Relaxed structures from a DFT study of W at the coincidence interface of Mo(110) with Al-terminated α-Al2O3(0001)

They can include metastable forms and reference structures, such as a clean host or a free molecule. Learned potentials proposed many of the starting structures, and made any amorphous part.

A periodic cell (Al32Mo69O48W), relaxed in r2SCAN with the first 27 atoms held:
150
Lattice="6.3667 5.1451 0 -5.4572 7.7176 0 0.1768 0.0924 24.0714" pbc="T T T"
O 5.239 6.445 20.442
O 1.099 3.025 20.467
O 3.167 4.872 20.519
O 0.704 5.77 20.513
O -1.648 6.896 20.548
O 0.429 8.667 20.546
O -2.083 9.647 20.523
O 0.149 11.355 20.457
O -1.373 4.248 20.568
O 2.981 7.551 20.59
O -4.165 8.044 20.561
O 2.474 10.257 20.609
Al -0.515 2.808 21.089
Al 4.003 3.462 21.083
Al -3.272 6.664 21.111
Al 1.34 7.282 21.09
Mo -1.256 5.036 23.339
Mo 3.264 7.663 23.337
Mo 2.335 2.534 23.378
Mo 1.412 5.126 23.393
Mo -4.881 7.73 23.399
Mo 2.358 10.253 23.37
Mo 4.191 5.142 23.454
Mo -2.11 7.685 23.47
Mo -0.348 10.283 23.501
Mo 0.545 7.733 23.584
Mo -0.367 2.527 23.663
Mo 1.308 1.15 1.52
Mo 3.084 3.736 1.486
Mo -2.377 3.752 1.5
Mo 0.388 3.765 1.544
Mo -3.251 6.308 1.479
Mo -0.542 6.298 1.531
Mo 2.195 6.32 1.504
Mo -1.459 8.905 1.545
Mo 1.312 8.888 1.54
Mo 0.394 11.458 1.493
Mo 4.892 6.287 1.57
Mo -1.452 5.022 3.75
Mo -0.534 2.454 3.757
Mo 2.193 2.451 3.761
Mo 1.286 5.021 3.753
Mo 4.014 5.02 3.751
Mo -5.075 7.596 3.758
Mo -2.352 7.593 3.762
Mo 0.376 7.596 3.761
Mo 3.1 7.605 3.766
Mo -0.537 10.175 3.754
Mo 2.194 10.175 3.754
Mo 1.275 1.162 5.977
Mo -2.354 3.736 5.986
Mo 0.374 3.742 5.984
Mo 3.111 3.743 5.993
Mo -3.262 6.312 5.984
Mo -0.527 6.317 5.986
Mo 2.196 6.308 5.98
Mo 4.914 6.304 5.985
Mo -1.452 8.886 5.985
Mo 1.277 8.882 5.999
Mo 0.378 11.445 5.987
Mo -0.541 2.446 8.2
Mo 2.217 2.456 8.202
Mo -1.443 5.029 8.204
Mo 1.292 5.037 8.215
Mo 4.007 5.013 8.194
Mo -5.113 7.587 8.207
Mo -2.355 7.594 8.204
Mo 0.382 7.608 8.183
Mo 3.104 7.584 8.229
Mo -0.533 10.164 8.233
Mo 2.188 10.16 8.217
Mo 1.2 1.117 10.364
Mo -2.343 3.741 10.409
Mo 0.455 3.767 10.385
Mo -3.232 6.349 10.416
Mo 2.207 6.283 10.382
Mo -0.519 6.362 10.425
Mo 0.398 11.429 10.429
W 3.12 3.69 10.479
Mo 4.892 6.263 10.506
Mo -1.446 8.896 10.456
Mo 1.307 8.894 10.507
Mo 2.13 1.978 12.395
Mo -0.481 2.604 12.371
Mo -1.407 5.043 12.383
Mo 2.33 10.32 12.427
Al 2.973 7.679 12.856
Al 1.679 4.67 13.151
Al 6.063 5.111 13.156
Al -0.933 8.472 13.287
O 0.012 4.358 13.918
O 2.307 6.223 13.868
O 4.421 7.63 13.948
O 1.923 8.795 13.936
O 0.458 1.573 13.952
O 2.455 3.278 14.045
O -0.223 7.027 14.016
O -2.637 8.387 13.989
O 1.624 11.585 13.956
O 4.586 4.995 14.068
O -2.306 5.586 14.064
O -0.391 9.955 14.088
Al 4.076 3.502 14.924
Al -3.246 6.831 14.942
Al 1.276 7.361 14.968
Al -0.558 2.894 15.066
Al 1.945 1.801 15.342
Al -0.847 5.691 15.287
Al 3.789 6.199 15.251
Al 1.015 10.105 15.286
O 3.189 4.689 16.145
O 0.756 5.952 16.139
O -4.094 7.947 16.13
O 0.897 3.057 16.19
O -1.362 4.094 16.158
O 5.305 6.638 16.189
O -1.835 6.95 16.215
O 2.75 7.522 16.158
O 0.496 8.533 16.194
O -1.97 9.85 16.209
O 2.566 10.495 16.176
O 0.024 11.399 16.211
Al 3.416 9.086 17.041
Al 1.619 4.596 17.053
Al 6.155 5.223 17.053
Al -1.115 8.455 17.088
Al -0.446 2.838 17.625
Al 4.099 3.475 17.554
Al -3.183 6.684 17.58
Al 1.365 7.348 17.57
O 0.414 1.424 18.34
O 0.218 4.394 18.347
O 4.763 5.026 18.328
O 2.481 3.381 18.355
O -2.34 5.301 18.397
O 2.222 5.96 18.361
O -0.253 7.217 18.383
O 4.295 7.892 18.38
O -2.522 8.231 18.375
O 2.046 8.876 18.381
O -0.518 9.779 18.37
O 1.577 11.721 18.38
Al 1.913 1.763 19.395
Al -0.792 5.646 19.411
Al 3.761 6.284 19.383
Al 1.003 10.111 19.412
Al 1.651 4.523 19.629
Al 6.167 5.148 19.635
Al -1.103 8.386 19.676
Al 3.473 9.051 19.674

A periodic cell (Al32Mo69O48W), relaxed in r2SCAN with the first 27 atoms held:
150
Lattice="6.3667 5.1451 0 -5.4572 7.7176 0 0.1768 0.0924 24.0714" pbc="T T T"
O 5.239 6.445 20.442
O 1.099 3.025 20.467
O 3.167 4.872 20.519
O 0.704 5.77 20.513
O -1.648 6.896 20.548
O 0.429 8.667 20.546
O -2.083 9.647 20.523
O 0.149 11.355 20.457
O -1.373 4.248 20.568
O 2.981 7.551 20.59
O -4.165 8.044 20.561
O 2.474 10.257 20.609
Al -0.515 2.808 21.089
Al 4.003 3.462 21.083
Al -3.272 6.664 21.111
Al 1.34 7.282 21.09
Mo -1.256 5.036 23.339
Mo 3.264 7.663 23.337
Mo 2.335 2.534 23.378
Mo 1.412 5.126 23.393
Mo -4.881 7.73 23.399
Mo 2.358 10.253 23.37
Mo 4.191 5.142 23.454
Mo -2.11 7.685 23.47
Mo -0.348 10.283 23.501
Mo 0.545 7.733 23.584
Mo -0.367 2.527 23.663
Mo 1.308 1.151 1.519
Mo 3.084 3.737 1.486
Mo -2.377 3.753 1.499
Mo 0.388 3.766 1.544
Mo -3.251 6.309 1.478
Mo -0.542 6.299 1.53
Mo 2.196 6.321 1.503
Mo -1.459 8.906 1.544
Mo 1.312 8.889 1.539
Mo 0.394 11.459 1.492
Mo 4.893 6.288 1.57
Mo -1.452 5.024 3.749
Mo 4.015 5.022 3.749
Mo -0.534 2.456 3.756
Mo 2.194 2.453 3.76
Mo 1.286 5.023 3.752
Mo -5.075 7.597 3.757
Mo -2.352 7.594 3.76
Mo 0.376 7.597 3.76
Mo 3.101 7.607 3.765
Mo -0.537 10.176 3.752
Mo 2.194 10.176 3.753
Mo 1.276 1.164 5.975
Mo -2.353 3.739 5.984
Mo 0.375 3.744 5.982
Mo 3.112 3.746 5.992
Mo -3.261 6.314 5.982
Mo -0.527 6.32 5.984
Mo 2.198 6.312 5.977
Mo 4.914 6.306 5.984
Mo -1.452 8.889 5.983
Mo 1.278 8.884 5.996
Mo 0.379 11.447 5.985
Mo -0.538 2.45 8.197
Mo 2.219 2.459 8.202
Mo -1.443 5.033 8.203
Mo 1.294 5.042 8.211
Mo 4.009 5.017 8.189
Mo -5.114 7.59 8.204
Mo -2.357 7.6 8.202
Mo 0.382 7.611 8.18
Mo 3.105 7.587 8.227
Mo -0.532 10.166 8.228
Mo 2.189 10.164 8.215
Mo 1.196 1.118 10.366
Mo -2.34 3.747 10.411
Mo 0.465 3.78 10.376
Mo 2.207 6.288 10.376
Mo -3.238 6.352 10.411
Mo -0.519 6.371 10.42
Mo 0.396 11.429 10.425
Mo 3.124 3.691 10.484
Mo 4.893 6.273 10.502
Mo -1.447 8.904 10.451
Mo 1.306 8.897 10.505
Mo 2.122 1.974 12.4
W -0.484 2.608 12.376
Mo -1.405 5.062 12.38
Mo 2.32 10.322 12.422
Al 2.966 7.677 12.846
Al 1.684 4.664 13.144
Al 6.044 5.089 13.13
Al -0.934 8.469 13.282
O 0.444 1.577 13.945
O 0.01 4.34 13.913
O 2.309 6.22 13.868
O 4.432 7.631 13.933
O 1.925 8.792 13.935
O -0.224 7.021 14.012
O -2.641 8.387 13.988
O 1.619 11.585 13.955
O 2.454 3.273 14.052
O 4.582 4.991 14.069
O -2.307 5.587 14.066
O -0.392 9.95 14.088
Al 4.076 3.497 14.927
Al -3.252 6.831 14.94
Al 1.276 7.358 14.965
Al -0.561 2.893 15.08
Al 1.947 1.802 15.346
Al -0.853 5.693 15.29
Al 3.785 6.19 15.253
Al 1.015 10.102 15.284
O 3.187 4.685 16.148
O 0.754 5.947 16.135
O -4.098 7.949 16.127
O 0.894 3.054 16.195
O -1.366 4.096 16.159
O 5.301 6.635 16.188
O -1.838 6.952 16.215
O 2.751 7.519 16.155
O 0.496 8.529 16.193
O -1.969 9.848 16.211
O 2.564 10.495 16.176
O 0.023 11.397 16.212
Al 3.414 9.086 17.043
Al 1.618 4.596 17.055
Al 6.154 5.221 17.053
Al -1.115 8.454 17.09
Al -0.446 2.837 17.634
Al 4.099 3.474 17.556
Al -3.183 6.684 17.581
Al 1.364 7.348 17.57
O 0.414 1.422 18.341
O 0.217 4.395 18.348
O 4.762 5.026 18.328
O 2.479 3.381 18.356
O -2.34 5.301 18.397
O 2.221 5.96 18.36
O -0.253 7.216 18.381
O 4.294 7.891 18.38
O -2.523 8.231 18.376
O 2.045 8.875 18.38
O -0.518 9.778 18.371
O 1.577 11.721 18.379
Al 1.913 1.761 19.398
Al -0.793 5.646 19.413
Al 3.76 6.284 19.384
Al 1.003 10.111 19.413
Al 1.651 4.523 19.631
Al 6.167 5.148 19.636
Al -1.103 8.386 19.677
Al 3.473 9.051 19.676

A periodic cell (Al32Mo69O48W), relaxed in r2SCAN with the first 27 atoms held:
150
Lattice="6.3667 5.1451 0 -5.4572 7.7176 0 0.1768 0.0924 24.0714" pbc="T T T"
O 5.239 6.445 20.442
O 1.099 3.025 20.467
O 3.167 4.872 20.519
O 0.704 5.77 20.513
O -1.648 6.896 20.548
O 0.429 8.667 20.546
O -2.083 9.647 20.523
O 0.149 11.355 20.457
O -1.373 4.248 20.568
O 2.981 7.551 20.59
O -4.165 8.044 20.561
O 2.474 10.257 20.609
Al -0.515 2.808 21.089
Al 4.003 3.462 21.083
Al -3.272 6.664 21.111
Al 1.34 7.282 21.09
Mo -1.256 5.036 23.339
Mo 3.264 7.663 23.337
Mo 2.335 2.534 23.378
Mo 1.412 5.126 23.393
Mo -4.881 7.73 23.399
Mo 2.358 10.253 23.37
Mo 4.191 5.142 23.454
Mo -2.11 7.685 23.47
Mo -0.348 10.283 23.501
Mo 0.545 7.733 23.584
Mo -0.367 2.527 23.663
Mo 1.309 1.152 1.519
Mo 3.084 3.737 1.486
Mo -2.377 3.753 1.499
Mo 0.388 3.766 1.544
Mo -3.251 6.31 1.479
Mo -0.542 6.299 1.53
Mo 2.195 6.322 1.503
Mo -1.459 8.907 1.544
Mo 1.312 8.889 1.539
Mo 0.394 11.459 1.492
Mo 4.893 6.289 1.57
Mo -1.452 5.025 3.749
Mo 4.014 5.022 3.75
Mo -0.534 2.457 3.756
Mo 2.194 2.454 3.76
Mo 1.287 5.024 3.752
Mo -5.074 7.598 3.758
Mo -2.352 7.595 3.761
Mo 0.375 7.599 3.761
Mo 3.101 7.608 3.766
Mo -0.537 10.177 3.753
Mo 2.194 10.177 3.753
Mo 1.276 1.165 5.975
Mo -2.353 3.74 5.984
Mo 0.375 3.745 5.981
Mo 3.112 3.748 5.994
Mo -3.261 6.315 5.984
Mo -0.527 6.321 5.985
Mo 2.197 6.313 5.977
Mo 4.914 6.308 5.984
Mo -1.452 8.89 5.985
Mo 1.277 8.886 5.997
Mo 0.378 11.449 5.986
Mo -0.539 2.45 8.193
Mo 2.218 2.462 8.204
Mo -1.442 5.033 8.206
Mo 1.295 5.044 8.21
Mo 4.01 5.02 8.191
Mo -5.113 7.591 8.206
Mo -2.355 7.599 8.203
Mo 0.382 7.613 8.182
Mo 3.103 7.588 8.227
Mo -0.532 10.168 8.23
Mo 2.187 10.165 8.216
Mo 1.199 1.12 10.361
Mo -2.343 3.744 10.404
W 0.459 3.774 10.381
Mo 2.205 6.282 10.383
Mo -3.238 6.35 10.417
Mo -0.518 6.365 10.426
Mo 0.398 11.433 10.426
Mo 3.124 3.695 10.488
Mo 4.897 6.279 10.5
Mo -1.452 8.902 10.455
Mo 1.304 8.897 10.506
Mo 2.116 1.973 12.399
Mo -0.491 2.593 12.38
Mo -1.406 5.037 12.382
Mo 2.327 10.32 12.427
Al 2.97 7.679 12.857
Al 1.675 4.667 13.155
Al 6.058 5.104 13.154
Al -0.937 8.472 13.286
O 0.008 4.357 13.921
O 2.303 6.222 13.867
O 1.92 8.795 13.936
O 0.454 1.568 13.957
O 2.452 3.275 14.047
O -0.226 7.028 14.015
O 4.413 7.63 13.955
O -2.642 8.387 13.987
O 1.621 11.582 13.958
O 4.582 4.993 14.067
O -2.309 5.586 14.059
O -0.394 9.954 14.088
Al 4.073 3.501 14.926
Al -3.248 6.828 14.942
Al 1.273 7.361 14.968
Al -0.561 2.894 15.069
Al 1.942 1.799 15.345
Al -0.849 5.689 15.286
Al 3.787 6.199 15.251
Al 1.013 10.104 15.285
O 3.187 4.688 16.145
O 0.754 5.951 16.138
O -4.096 7.945 16.132
O 0.894 3.056 16.192
O -1.364 4.095 16.16
O 5.303 6.636 16.191
O -1.837 6.949 16.214
O 2.747 7.521 16.159
O 0.494 8.533 16.194
O -1.972 9.849 16.21
O 2.565 10.494 16.175
O 0.021 11.398 16.211
Al 3.414 9.086 17.041
Al 1.618 4.596 17.053
Al 6.153 5.222 17.053
Al -1.117 8.454 17.088
Al -0.447 2.838 17.627
Al 4.098 3.475 17.555
Al -3.184 6.684 17.579
Al 1.364 7.348 17.57
O 0.414 1.423 18.341
O 0.217 4.394 18.348
O 4.761 5.025 18.328
O 2.48 3.381 18.355
O -2.341 5.301 18.397
O 2.221 5.96 18.361
O -0.254 7.216 18.382
O 4.293 7.892 18.38
O -2.523 8.231 18.375
O 2.045 8.876 18.381
O -0.519 9.778 18.371
O 1.576 11.72 18.38
Al 1.913 1.763 19.395
Al -0.793 5.646 19.411
Al 3.761 6.284 19.383
Al 1.003 10.112 19.412
Al 1.651 4.523 19.629
Al 6.167 5.148 19.635
Al -1.103 8.386 19.676
Al 3.473 9.051 19.675

A periodic cell (Al32Mo69O48W), relaxed in r2SCAN with the first 27 atoms held:
150
Lattice="6.3667 5.1451 0 -5.4572 7.7176 0 0.1768 0.0924 24.0714" pbc="T T T"
O 5.239 6.445 20.442
O 1.099 3.025 20.467
O 3.167 4.872 20.519
O 0.704 5.77 20.513
O -1.648 6.896 20.548
O 0.429 8.667 20.546
O -2.083 9.647 20.523
O 0.149 11.355 20.457
O -1.373 4.248 20.568
O 2.981 7.551 20.59
O -4.165 8.044 20.561
O 2.474 10.257 20.609
Al -0.515 2.808 21.089
Al 4.003 3.462 21.083
Al -3.272 6.664 21.111
Al 1.34 7.282 21.09
Mo -1.256 5.036 23.339
Mo 3.264 7.663 23.337
Mo 2.335 2.534 23.378
Mo 1.412 5.126 23.393
Mo -4.881 7.73 23.399
Mo 2.358 10.253 23.37
Mo 4.191 5.142 23.454
Mo -2.11 7.685 23.47
Mo -0.348 10.283 23.501
Mo 0.545 7.733 23.584
Mo -0.367 2.527 23.663
Mo 1.308 1.151 1.52
Mo 3.083 3.737 1.486
Mo -2.378 3.753 1.5
Mo 0.388 3.766 1.544
Mo -3.252 6.31 1.479
Mo -0.542 6.299 1.53
Mo 2.195 6.322 1.504
Mo -1.46 8.906 1.545
Mo 1.312 8.889 1.54
Mo 0.393 11.459 1.493
Mo 4.892 6.288 1.57
Mo -1.454 5.024 3.749
Mo -0.535 2.457 3.757
Mo 2.192 2.453 3.761
Mo 1.284 5.024 3.753
Mo 4.013 5.022 3.751
Mo -5.076 7.598 3.758
Mo -2.354 7.595 3.762
Mo 0.375 7.597 3.761
Mo 3.099 7.607 3.767
Mo -0.538 10.177 3.754
Mo 2.192 10.177 3.754
Mo 1.274 1.165 5.976
Mo -2.357 3.74 5.986
Mo 0.372 3.745 5.984
Mo 3.109 3.746 5.993
Mo -3.264 6.315 5.984
Mo -0.529 6.321 5.986
Mo 2.194 6.311 5.981
Mo 4.912 6.307 5.984
Mo -1.454 8.889 5.985
Mo 1.275 8.884 5.999
Mo 0.376 11.448 5.987
Mo -0.542 2.449 8.198
Mo 2.218 2.461 8.204
Mo -1.446 5.033 8.206
Mo 1.289 5.04 8.216
Mo 4.005 5.019 8.193
Mo -5.116 7.59 8.206
Mo -2.358 7.598 8.203
Mo 0.379 7.611 8.184
Mo 3.101 7.588 8.229
Mo -0.534 10.167 8.23
Mo 2.185 10.164 8.217
Mo 1.201 1.12 10.362
Mo -2.345 3.741 10.409
Mo 0.458 3.768 10.387
Mo 2.201 6.283 10.383
Mo -3.239 6.351 10.418
Mo -0.526 6.366 10.425
Mo 0.392 11.432 10.427
Mo 3.123 3.696 10.492
W 4.891 6.273 10.49
Mo -1.452 8.903 10.456
Mo 1.303 8.894 10.507
Mo 2.127 1.969 12.403
Mo -0.476 2.612 12.373
Mo -1.408 5.046 12.383
Mo 2.322 10.319 12.428
Al 2.974 7.679 12.855
Al 6.059 5.112 13.148
Al 1.678 4.671 13.153
Al -0.933 8.473 13.287
O 0.01 4.36 13.921
O 2.307 6.224 13.868
O 4.421 7.631 13.947
O 1.924 8.796 13.936
O 0.458 1.572 13.951
O 2.454 3.278 14.046
O -0.223 7.029 14.015
O -2.637 8.387 13.992
O 1.622 11.588 13.955
O 4.585 4.996 14.065
O -2.307 5.588 14.064
O -0.39 9.956 14.088
Al 4.075 3.504 14.924
Al -3.248 6.83 14.943
Al 1.276 7.362 14.968
Al -0.559 2.896 15.066
Al 3.789 6.2 15.25
Al 1.945 1.801 15.346
Al -0.847 5.691 15.287
Al 1.014 10.105 15.287
O 3.189 4.69 16.144
O 0.756 5.953 16.139
O -4.095 7.947 16.132
O 0.896 3.057 16.191
O -1.363 4.095 16.159
O 5.305 6.638 16.189
O -1.835 6.951 16.215
O 2.75 7.523 16.158
O 0.496 8.534 16.194
O -1.969 9.851 16.21
O 2.565 10.496 16.176
O 0.023 11.401 16.211
Al 3.415 9.087 17.042
Al 1.619 4.597 17.053
Al 6.154 5.224 17.053
Al -1.116 8.455 17.089
Al -0.447 2.839 17.625
Al 4.099 3.475 17.554
Al -3.183 6.685 17.58
Al 1.365 7.348 17.57
O 0.414 1.424 18.34
O 0.218 4.395 18.347
O 4.762 5.026 18.328
O 2.48 3.382 18.355
O -2.34 5.302 18.397
O 2.222 5.96 18.361
O -0.253 7.217 18.382
O 4.294 7.892 18.38
O -2.522 8.232 18.376
O 2.045 8.877 18.381
O -0.518 9.779 18.371
O 1.577 11.721 18.38
Al 1.913 1.763 19.395
Al -0.792 5.646 19.411
Al 3.761 6.284 19.383
Al 1.003 10.112 19.412
Al 1.651 4.523 19.629
Al 6.167 5.148 19.635
Al -1.103 8.386 19.676
Al 3.473 9.051 19.675

A periodic cell (Al32Mo69O48W), relaxed in r2SCAN with the first 27 atoms held:
150
Lattice="6.3667 5.1451 0 -5.4572 7.7176 0 0.1768 0.0924 24.0714" pbc="T T T"
O 5.239 6.445 20.442
O 1.099 3.025 20.467
O 3.167 4.872 20.519
O 0.704 5.77 20.513
O -1.648 6.896 20.548
O 0.429 8.667 20.546
O -2.083 9.647 20.523
O 0.149 11.355 20.457
O -1.373 4.248 20.568
O 2.981 7.551 20.59
O -4.165 8.044 20.561
O 2.474 10.257 20.609
Al -0.515 2.808 21.089
Al 4.003 3.462 21.083
Al -3.272 6.664 21.111
Al 1.34 7.282 21.09
Mo -1.256 5.036 23.339
Mo 3.264 7.663 23.337
Mo 2.335 2.534 23.378
Mo 1.412 5.126 23.393
Mo -4.881 7.73 23.399
Mo 2.358 10.253 23.37
Mo 4.191 5.142 23.454
Mo -2.11 7.685 23.47
Mo -0.348 10.283 23.501
Mo 0.545 7.733 23.584
Mo -0.367 2.527 23.663
Mo 1.309 1.151 1.519
Mo 3.084 3.737 1.486
Mo -2.376 3.753 1.499
Mo 0.389 3.765 1.544
Mo -3.251 6.309 1.479
Mo -0.541 6.298 1.53
Mo 2.196 6.321 1.504
Mo -1.459 8.906 1.545
Mo 1.313 8.889 1.54
Mo 0.394 11.459 1.493
Mo 4.893 6.288 1.57
Mo -1.45 5.024 3.749
Mo -0.533 2.456 3.757
Mo 2.195 2.453 3.761
Mo 1.288 5.022 3.753
Mo 4.015 5.022 3.751
Mo -5.074 7.598 3.758
Mo -2.351 7.595 3.761
Mo 0.377 7.597 3.761
Mo 3.102 7.607 3.766
Mo -0.536 10.177 3.754
Mo 2.195 10.176 3.754
Mo 1.278 1.164 5.977
Mo -2.352 3.738 5.985
Mo 0.376 3.743 5.984
Mo 3.114 3.746 5.995
Mo -3.26 6.314 5.984
Mo -0.525 6.319 5.985
Mo 2.197 6.311 5.98
Mo 4.915 6.306 5.986
Mo -1.45 8.888 5.986
Mo 1.279 8.884 5.996
Mo 0.38 11.448 5.986
Mo -0.537 2.449 8.2
Mo 2.22 2.459 8.206
Mo -1.44 5.033 8.205
Mo 1.295 5.039 8.216
Mo 4.009 5.017 8.193
Mo -5.112 7.589 8.207
Mo -2.354 7.598 8.203
Mo 0.384 7.61 8.183
Mo 3.106 7.586 8.227
Mo -0.529 10.166 8.231
Mo 2.19 10.163 8.213
Mo 1.198 1.114 10.366
Mo -2.343 3.743 10.406
Mo 0.461 3.769 10.387
Mo -3.234 6.347 10.417
Mo 2.208 6.282 10.382
Mo -0.515 6.368 10.428
Mo 0.396 11.429 10.427
Mo 3.122 3.688 10.488
Mo 4.896 6.273 10.498
Mo -1.448 8.901 10.456
W 1.306 8.888 10.495
Mo 2.122 1.966 12.401
Mo -0.482 2.607 12.369
Mo -1.406 5.045 12.383
Mo 2.334 10.326 12.432
Al 2.969 7.681 12.854
Al 1.677 4.67 13.153
Al 6.06 5.112 13.154
Al -0.934 8.475 13.286
O 0.01 4.359 13.92
O 2.305 6.224 13.868
O 4.419 7.631 13.945
O 1.923 8.797 13.937
O 0.456 1.573 13.951
O 2.454 3.276 14.044
O -0.225 7.029 14.013
O -2.639 8.387 13.992
O 1.621 11.588 13.959
O 4.583 4.996 14.066
O -2.31 5.588 14.063
O -0.392 9.956 14.089
Al 4.074 3.503 14.924
Al -3.248 6.831 14.944
Al 1.274 7.363 14.967
Al -0.56 2.895 15.065
Al 3.787 6.2 15.249
Al 1.944 1.802 15.345
Al -0.848 5.691 15.287
Al 1.014 10.106 15.286
O 3.187 4.689 16.143
O 0.754 5.953 16.138
O -4.095 7.949 16.132
O 0.895 3.058 16.19
O -1.364 4.095 16.158
O 5.304 6.638 16.188
O -1.836 6.951 16.215
O 2.749 7.523 16.158
O 0.495 8.534 16.194
O -1.97 9.851 16.21
O 2.565 10.496 16.177
O 0.022 11.401 16.211
Al 3.415 9.087 17.041
Al 1.618 4.598 17.053
Al 6.153 5.224 17.053
Al -1.116 8.456 17.088
Al -0.447 2.839 17.625
Al 4.098 3.475 17.554
Al -3.184 6.685 17.581
Al 1.364 7.348 17.57
O 0.413 1.425 18.34
O 0.217 4.395 18.347
O 4.762 5.027 18.328
O 2.48 3.382 18.355
O -2.34 5.302 18.397
O 2.221 5.96 18.361
O -0.253 7.217 18.382
O 4.294 7.892 18.38
O -2.523 8.232 18.376
O 2.045 8.877 18.381
O -0.519 9.779 18.371
O 1.577 11.721 18.381
Al 1.912 1.763 19.395
Al -0.793 5.646 19.411
Al 3.761 6.284 19.383
Al 1.003 10.112 19.412
Al 1.651 4.523 19.629
Al 6.167 5.148 19.635
Al -1.103 8.386 19.676
Al 3.473 9.051 19.674

A periodic cell (Al32Mo69O48W), relaxed in r2SCAN with the first 27 atoms held:
150
Lattice="6.3667 5.1451 0 -5.4572 7.7176 0 0.1768 0.0924 24.0714" pbc="T T T"
O 5.239 6.445 20.442
O 1.099 3.025 20.467
O 3.167 4.872 20.519
O 0.704 5.77 20.513
O -1.648 6.896 20.548
O 0.429 8.667 20.546
O -2.083 9.647 20.523
O 0.149 11.355 20.457
O -1.373 4.248 20.568
O 2.981 7.551 20.59
O -4.165 8.044 20.561
O 2.474 10.257 20.609
Al -0.515 2.808 21.089
Al 4.003 3.462 21.083
Al -3.272 6.664 21.111
Al 1.34 7.282 21.09
Mo -1.256 5.036 23.339
Mo 3.264 7.663 23.337
Mo 2.335 2.534 23.378
Mo 1.412 5.126 23.393
Mo -4.881 7.73 23.399
Mo 2.358 10.253 23.37
Mo 4.191 5.142 23.454
Mo -2.11 7.685 23.47
Mo -0.348 10.283 23.501
Mo 0.545 7.733 23.584
Mo -0.367 2.527 23.663
Mo 1.308 1.151 1.519
Mo 3.084 3.737 1.486
Mo -2.377 3.753 1.499
Mo 0.388 3.765 1.544
Mo -3.251 6.31 1.479
Mo -0.542 6.299 1.53
Mo 2.195 6.322 1.504
Mo -1.459 8.906 1.545
Mo 1.312 8.889 1.54
Mo 0.393 11.459 1.493
Mo 4.893 6.288 1.57
Mo -1.452 5.024 3.749
Mo -0.534 2.456 3.757
Mo 2.194 2.453 3.761
Mo 1.286 5.023 3.753
Mo 4.014 5.022 3.751
Mo -5.075 7.598 3.758
Mo -2.352 7.595 3.762
Mo 0.376 7.598 3.761
Mo 3.101 7.607 3.766
Mo -0.537 10.177 3.753
Mo 2.193 10.176 3.754
Mo 1.275 1.165 5.977
Mo -2.354 3.739 5.985
Mo 0.374 3.744 5.983
Mo 3.112 3.746 5.994
Mo -3.262 6.314 5.984
Mo -0.528 6.32 5.985
Mo 2.196 6.311 5.978
Mo 4.914 6.306 5.985
Mo -1.452 8.889 5.986
Mo 1.276 8.885 5.997
Mo 0.378 11.448 5.987
Mo -0.538 2.449 8.2
Mo 2.219 2.459 8.205
Mo -1.445 5.032 8.206
Mo 1.291 5.04 8.21
Mo 4.008 5.017 8.195
Mo -5.114 7.59 8.209
Mo -2.357 7.597 8.205
Mo 0.381 7.611 8.184
Mo 3.104 7.587 8.224
Mo -0.532 10.167 8.232
Mo 2.185 10.165 8.217
Mo 1.2 1.118 10.366
Mo -2.344 3.742 10.407
Mo 0.462 3.774 10.387
W 2.207 6.283 10.377
Mo -3.239 6.35 10.418
Mo -0.522 6.365 10.427
Mo 0.398 11.431 10.429
Mo 3.122 3.696 10.487
Mo 4.895 6.274 10.501
Mo -1.452 8.901 10.456
Mo 1.305 8.89 10.508
Mo 2.128 1.966 12.401
Mo -0.478 2.612 12.371
Mo -1.411 5.042 12.384
Mo 2.327 10.317 12.43
Al 2.969 7.668 12.851
Al 1.682 4.673 13.149
Al 6.064 5.114 13.155
Al -0.932 8.472 13.287
O 0.012 4.358 13.916
O 2.308 6.22 13.878
O 4.421 7.63 13.943
O 1.924 8.792 13.932
O 0.458 1.573 13.952
O 2.456 3.277 14.042
O -0.222 7.028 14.016
O -2.637 8.386 13.991
O 1.624 11.585 13.957
O 4.587 4.995 14.066
O -2.307 5.586 14.066
O -0.39 9.955 14.089
Al 4.076 3.503 14.924
Al -3.247 6.829 14.944
Al 1.276 7.362 14.969
Al -0.559 2.895 15.064
Al 3.788 6.199 15.25
Al 1.944 1.801 15.344
Al -0.847 5.691 15.288
Al 1.014 10.106 15.288
O 3.189 4.688 16.144
O 0.755 5.953 16.141
O -4.095 7.947 16.131
O 0.896 3.057 16.19
O -1.362 4.095 16.158
O 5.305 6.638 16.188
O -1.835 6.95 16.216
O 2.75 7.523 16.159
O 0.496 8.534 16.194
O -1.97 9.85 16.209
O 2.565 10.495 16.177
O 0.023 11.4 16.211
Al 3.416 9.087 17.041
Al 1.619 4.597 17.053
Al 6.154 5.224 17.053
Al -1.115 8.455 17.089
Al -0.447 2.839 17.624
Al 4.099 3.476 17.554
Al -3.183 6.685 17.581
Al 1.365 7.348 17.571
O 0.414 1.424 18.34
O 0.218 4.395 18.347
O 4.762 5.026 18.328
O 2.48 3.381 18.355
O -2.34 5.301 18.397
O 2.222 5.96 18.361
O -0.253 7.217 18.383
O 4.295 7.892 18.38
O -2.523 8.232 18.376
O 2.045 8.877 18.381
O -0.518 9.779 18.37
O 1.577 11.721 18.381
Al 1.913 1.763 19.395
Al -0.792 5.646 19.411
Al 3.761 6.284 19.383
Al 1.003 10.112 19.412
Al 1.651 4.523 19.629
Al 6.167 5.148 19.635
Al -1.103 8.386 19.676
Al 3.473 9.051 19.675
